Relaxed structures: P42/mnm ZnF2(100) on P42/mnm MgSb2O6(001)

3 cells of ZnF2(100) on 2 of MgSb2O6(001), with [010] along [100]; the film is strained by −0.7% and −1.0% in the plane and +1.3% along its normal. The learned potential PET-MAD placed the film on the substrate, for up to three pairs of terminations. DFT then relaxed up to 6 Å on each side of the interface, with the rest of the substrate held and the rest of the film rigid, and the same atoms of each slab alone.

The interface (48 F, 8 Mg, 48 O, 16 Sb and 24 Zn atoms), relaxed in r2SCAN+rVV10:
144
Lattice="4.6503 0 0 0 9.3006 0 0 0 50.4" pbc="T T F"
O 1.28 1.277 6.647
O 3.373 3.37 6.643
O 1.28 5.928 6.647
O 3.373 8.02 6.643
Sb 0 0 7.083
Sb 0 4.65 7.083
Mg 2.325 2.324 8.257
Mg 2.325 6.974 8.257
O 3.736 0.913 8.559
O 0.914 3.735 8.558
O 3.736 5.564 8.559
O 0.914 8.385 8.558
O 1.405 1.403 10.056
O 3.245 3.246 10.055
Sb 0.001 4.649 10.095
O 1.405 6.054 10.056
O 3.245 7.896 10.055
Sb 0.001 9.299 10.095
O 3.729 0.924 11.56
Sb 2.326 2.325 11.554
O 0.923 3.727 11.561
O 3.729 5.574 11.56
Sb 2.326 6.975 11.554
O 0.923 8.378 11.561
Mg 0 0 13.123
O 1.437 1.437 13.123
O 3.213 3.213 13.123
Mg 0 4.65 13.123
O 1.437 6.087 13.123
O 3.213 7.864 13.123
O 3.729 0.921 14.708
Sb 2.325 2.325 14.673
O 0.921 3.729 14.708
O 3.729 5.571 14.708
Sb 2.325 6.975 14.673
O 0.921 8.38 14.708
Sb 0 0 16.199
O 1.404 1.404 16.164
O 3.246 3.246 16.164
Sb 0 4.65 16.199
O 1.404 6.055 16.164
O 3.246 7.896 16.164
O 3.762 0.888 17.75
Mg 2.325 2.325 17.75
O 0.888 3.762 17.75
O 3.762 5.539 17.75
Mg 2.325 6.975 17.75
O 0.888 8.412 17.75
Sb 0.005 0.006 19.32
O 1.407 1.399 19.33
O 3.233 3.254 19.331
Sb 4.645 4.643 19.305
O 1.41 6.037 19.307
O 3.251 7.91 19.313
O 3.731 0.926 20.817
Sb 2.32 2.321 20.811
O 0.896 3.706 20.793
O 3.755 5.599 20.79
Sb 2.322 6.979 20.762
O 0.931 8.382 20.812
O 3.157 3.252 22.347
O 1.503 6.044 22.306
O 3.276 7.902 22.309
O 1.416 1.405 22.359
Mg 0.007 4.624 22.464
Mg 4.61 0.073 22.601
Sb 2.503 6.933 23.772
Sb 2.221 2.373 23.875
O 0.898 3.732 24.054
O 3.657 5.501 24.107
O 3.664 1.141 24.16
O 0.983 7.982 24.166
F 1.342 1.25 25.265
F 3.328 7.881 25.289
F 3.007 3.266 25.507
Zn 4.603 4.558 25.618
Zn 0.662 7.979 26.038
Zn 4.094 1.52 26.093
F 0.544 6.107 26.66
F 0.42 3.137 26.962
F 0.111 0.052 27.249
F 2.239 7.899 27.436
F 2.702 1.587 27.578
F 2.758 4.804 27.566
Zn 1.854 3.243 28.398
Zn 1.792 6.245 28.483
Zn 1.717 0.131 28.61
F 0.85 1.713 29.422
F 0.814 4.746 29.375
F 0.843 7.793 29.469
F 3.185 0.095 29.934
F 3.159 3.2 29.94
F 3.173 6.315 29.931
Zn 4.097 1.652 30.865
Zn 4.097 4.753 30.865
Zn 4.097 7.853 30.865
F 0.354 0.106 31.813
F 0.354 3.207 31.813
F 0.354 6.307 31.813
F 2.683 1.658 32.292
F 2.683 4.758 32.292
F 2.683 7.858 32.292
Zn 1.775 0.103 33.236
Zn 1.775 3.203 33.236
Zn 1.775 6.303 33.236
F 0.868 1.647 34.184
F 0.868 4.747 34.184
F 0.868 7.847 34.184
F 3.195 0.096 34.658
F 3.195 3.196 34.658
F 3.195 6.297 34.658
Zn 4.097 1.652 35.608
Zn 4.097 4.753 35.608
Zn 4.097 7.853 35.608
F 0.354 0.106 36.556
F 0.354 3.207 36.556
F 0.354 6.307 36.556
F 2.683 1.658 37.035
F 2.683 4.758 37.035
F 2.683 7.858 37.035
Zn 1.775 0.103 37.98
Zn 1.775 3.203 37.98
Zn 1.775 6.303 37.98
F 0.838 1.651 38.893
F 0.838 4.751 38.893
F 0.838 7.851 38.893
F 3.161 0.101 39.442
F 3.161 3.202 39.442
F 3.161 6.302 39.442
Zn 4.107 1.652 40.352
Zn 4.107 4.752 40.352
Zn 4.107 7.853 40.352
F 0.44 0.102 41.23
F 0.44 3.202 41.23
F 0.44 6.302 41.23
F 2.819 1.652 41.878
F 2.819 4.752 41.878
F 2.819 7.853 41.878
Zn 1.742 0.1 42.748
Zn 1.742 3.2 42.748
Zn 1.742 6.3 42.748
F 1.145 1.65 43.728
F 1.145 4.75 43.728
F 1.145 7.85 43.728

The strained slab of P42/mnm ZnF2(100) alone (48 F and 24 Zn atoms), relaxed in r2SCAN+rVV10:
72
Lattice="4.6503 0 0 0 9.3006 0 0 0 32" pbc="T T F"
F 3.476 0.102 6.71
F 3.476 3.202 6.71
F 3.476 6.302 6.71
Zn 4.068 1.652 7.689
Zn 4.068 4.752 7.689
Zn 4.068 7.852 7.689
F 0.514 0.103 8.539
F 0.514 3.203 8.54
F 0.514 6.303 8.54
F 2.776 1.653 9.203
F 2.776 4.753 9.203
F 2.776 7.853 9.203
Zn 1.785 0.103 10.076
Zn 1.785 3.203 10.076
Zn 1.785 6.303 10.076
F 0.834 1.654 10.98
F 0.834 4.754 10.98
F 0.834 7.854 10.98
F 3.164 0.103 11.534
F 3.164 3.204 11.534
F 3.164 6.304 11.534
Zn 4.104 1.654 12.443
Zn 4.104 4.754 12.443
Zn 4.104 7.854 12.443
F 0.361 0.108 13.391
F 0.361 3.208 13.391
F 0.361 6.308 13.391
F 2.69 1.659 13.87
F 2.69 4.759 13.87
F 2.69 7.86 13.87
Zn 1.782 0.104 14.815
Zn 1.782 3.204 14.815
Zn 1.782 6.304 14.815
F 0.875 1.648 15.762
F 0.875 4.748 15.762
F 0.875 7.848 15.762
F 3.201 0.098 16.236
F 3.201 3.198 16.236
F 3.201 6.298 16.236
Zn 4.104 1.654 17.186
Zn 4.104 4.754 17.186
Zn 4.104 7.854 17.186
F 0.361 0.108 18.134
F 0.361 3.208 18.134
F 0.361 6.308 18.134
F 2.69 1.659 18.613
F 2.69 4.759 18.613
F 2.69 7.86 18.613
Zn 1.782 0.104 19.558
Zn 1.782 3.204 19.558
Zn 1.782 6.304 19.558
F 0.845 1.652 20.471
F 0.845 4.753 20.471
F 0.845 7.853 20.471
F 3.167 0.103 21.02
F 3.167 3.203 21.02
F 3.167 6.303 21.02
Zn 4.114 1.653 21.93
Zn 4.114 4.754 21.93
Zn 4.114 7.854 21.93
F 0.447 0.103 22.808
F 0.447 3.203 22.808
F 0.447 6.303 22.808
F 2.826 1.653 23.456
F 2.826 4.754 23.456
F 2.826 7.854 23.456
Zn 1.748 0.101 24.326
Zn 1.748 3.201 24.326
Zn 1.748 6.302 24.326
F 1.152 1.651 25.306
F 1.152 4.751 25.306
F 1.152 7.851 25.306
